Relaxed surfaces of PtMnNi2 (P4/mmm)

Miller indices refer to the conventional cell with roughly a = 3.7 Å, c = 3.6 Å. A slab's termination, or an adsorbate's site, needn't be the most stable one. Unless it was free, the lattice is the bulk crystal's, which may come from another functional.

A (111) slab (5 Mn, 10 Ni and 5 Pt atoms, net moment 29.1 μB), relaxed in r2SCAN:
20
Lattice="5.2148 0 0 2.6005 4.5201 0 0 0 22.7994" pbc="T T F"
Pt 0.014 0.008 7.145
Mn 3.908 2.26 7.062
Ni 2.632 0.041 7.222
Ni 1.348 2.261 7.222
Mn 1.291 0.747 9.284
Ni 3.903 0.762 9.257
Ni 2.607 3.003 9.257
Pt 5.196 3.005 9.269
Pt 2.614 1.512 11.4
Ni 5.222 1.512 11.4
Ni 3.915 3.772 11.4
Mn 6.522 3.772 11.4
Pt 0.032 0.019 13.53
Ni 2.622 0.021 13.542
Ni 1.326 2.262 13.542
Mn 3.937 2.277 13.515
Ni 3.88 0.764 15.578
Ni 2.597 2.983 15.578
Mn 1.32 0.764 15.737
Pt 5.215 3.016 15.654

A (221) slab (18 Mn, 36 Ni and 18 Pt atoms, net moment 104.1 μB), relaxed in r2SCAN:
72
Lattice="5.2217 0 0 0 15.6281 0 0 0 25.3536" pbc="T T F"
Ni 1.243 1.185 7.332
Ni 3.979 1.185 7.332
Mn 0 14.644 7.682
Mn 2.611 7.032 7.791
Pt 2.611 14.691 7.77
Pt 0 6.961 7.856
Ni 1.279 4.812 8.444
Ni 3.942 4.812 8.444
Ni 1.33 12.544 8.47
Ni 3.892 12.544 8.47
Pt 2.611 2.679 8.863
Mn 2.611 10.357 8.911
Mn 0 2.655 8.951
Pt 0 10.397 8.986
Ni 1.297 0.427 9.58
Ni 3.925 0.427 9.58
Ni 1.295 8.261 9.629
Ni 3.927 8.261 9.629
Pt 2.611 6.097 10.248
Pt 0 13.894 10.22
Mn 2.611 13.893 10.235
Mn 0 6.101 10.265
Ni 1.305 3.9 10.817
Ni 3.917 3.9 10.817
Ni 1.315 11.699 10.817
Ni 3.907 11.699 10.817
Pt 0 1.72 11.409
Mn 2.611 1.73 11.388
Mn 0 9.541 11.463
Pt 2.611 9.541 11.457
Ni 1.312 7.379 12.105
Ni 3.91 7.379 12.105
Ni 1.302 15.186 12.059
Ni 3.919 15.186 12.059
Pt 0 5.197 12.677
Mn 2.611 5.197 12.677
Mn 0 13.011 12.677
Pt 2.611 13.011 12.677
Ni 1.312 3.016 13.249
Ni 3.91 3.016 13.249
Ni 1.302 10.836 13.295
Ni 3.919 10.836 13.295
Mn 0 0.853 13.891
Pt 2.611 0.853 13.896
Pt 0 8.674 13.945
Mn 2.611 8.664 13.966
Ni 1.305 6.494 14.537
Ni 3.917 6.494 14.537
Ni 1.315 14.323 14.537
Ni 3.907 14.323 14.537
Mn 0 4.293 15.088
Pt 2.611 4.297 15.106
Pt 0 12.129 15.134
Mn 2.611 12.129 15.119
Ni 1.295 2.133 15.725
Ni 3.927 2.133 15.725
Ni 1.297 9.967 15.774
Ni 3.925 9.967 15.774
Mn 2.611 0.037 16.443
Mn 0 7.739 16.402
Pt 0 15.626 16.367
Pt 2.611 7.715 16.49
Ni 1.279 5.582 16.91
Ni 3.942 5.582 16.91
Ni 1.33 13.478 16.883
Ni 3.892 13.478 16.883
Pt 0 3.433 17.497
Mn 2.611 3.362 17.563
Pt 2.611 11.332 17.584
Mn 0 11.378 17.672
Ni 1.243 9.209 18.022
Ni 3.979 9.209 18.022

A (212) slab (18 Mn, 36 Ni and 18 Pt atoms, net moment 104 μB), relaxed in r2SCAN:
72
Lattice="5.2148 0 0 -0.0138 15.6627 0 0 0 25.3438" pbc="T T F"
Mn 1.274 1.33 7.195
Ni 4 1.251 7.348
Pt 0.023 6.949 7.796
Ni 0.017 14.847 7.848
Pt 2.594 14.807 7.786
Ni 2.679 6.922 7.866
Mn 1.276 4.75 8.305
Mn 3.905 12.613 8.299
Ni 3.953 4.806 8.438
Ni 1.344 12.638 8.456
Pt 2.628 2.662 8.94
Ni 0.011 2.65 8.972
Pt 0.004 10.466 8.967
Ni 2.627 10.509 9.028
Ni 1.308 0.461 9.611
Mn 1.305 8.295 9.564
Ni 3.908 8.287 9.563
Mn 3.901 0.442 9.658
Ni 0.004 6.098 10.206
Pt 2.593 6.089 10.224
Ni 2.609 13.907 10.218
Pt 5.202 13.918 10.228
Ni 1.314 3.927 10.827
Mn 3.919 3.917 10.843
Mn 1.294 11.735 10.837
Ni 3.906 11.754 10.81
Ni 0.004 9.553 11.42
Pt 2.616 9.555 11.434
Pt 0.02 1.753 11.46
Ni 2.618 1.763 11.451
Ni 1.309 7.395 12.041
Mn 3.916 7.389 12.051
Mn 1.308 15.237 12.065
Ni 3.916 15.237 12.074
Pt 0.014 5.227 12.672
Ni 2.621 5.227 12.672
Ni 0.007 13.058 12.672
Pt 2.614 13.058 12.672
Mn 1.327 3.065 13.293
Ni 3.933 3.059 13.303
Ni 1.312 10.88 13.269
Mn 3.921 10.88 13.279
Ni 0.023 0.901 13.923
Pt 2.626 0.899 13.909
Pt 0.008 8.701 13.884
Ni 2.625 8.691 13.893
Mn 1.323 6.537 14.501
Ni 3.928 6.528 14.517
Ni 1.323 14.363 14.534
Mn 3.934 14.382 14.507
Ni 0.024 4.356 15.138
Pt 2.65 4.365 15.119
Pt 0.027 12.198 15.115
Ni 2.619 12.209 15.126
Mn 1.341 10.012 15.686
Ni 3.935 9.993 15.733
Ni 1.334 2.167 15.781
Mn 3.937 2.159 15.779
Ni 2.602 15.608 16.316
Ni 0.016 7.804 16.371
Pt 2.614 7.792 16.403
Pt 0.01 15.651 16.377
Ni 1.289 5.648 16.905
Ni 3.884 13.479 16.888
Mn 3.966 5.704 17.039
Mn 1.324 13.504 17.044
Pt 0.005 3.505 17.548
Ni 2.564 3.532 17.478
Ni -0.003 11.27 17.496
Pt 2.635 11.31 17.558
Ni 1.243 9.204 17.996
Mn 3.969 9.124 18.149

A (110) slab (4 Mn, 8 Ni and 4 Pt atoms, net moment 23.2 μB), relaxed in r2SCAN with the first 8 atoms held:
16
Lattice="3.6825 0 0 0 5.2217 0 0 0 23.4179" pbc="T T F"
Mn 0 0 9.751
Pt 0 2.611 9.751
Ni 1.841 1.305 11.056
Ni 1.841 3.916 11.056
Pt 0 0 12.362
Mn 0 2.611 12.362
Ni 1.841 1.305 13.667
Ni 1.841 3.916 13.667
Mn 0 2.611 7.136
Pt 0 0 7.197
Ni 1.841 1.293 8.427
Ni 1.841 3.928 8.427
Mn 0 0 14.967
Pt 0 2.611 15.042
Ni 1.841 1.243 16.105
Ni 1.841 3.979 16.105
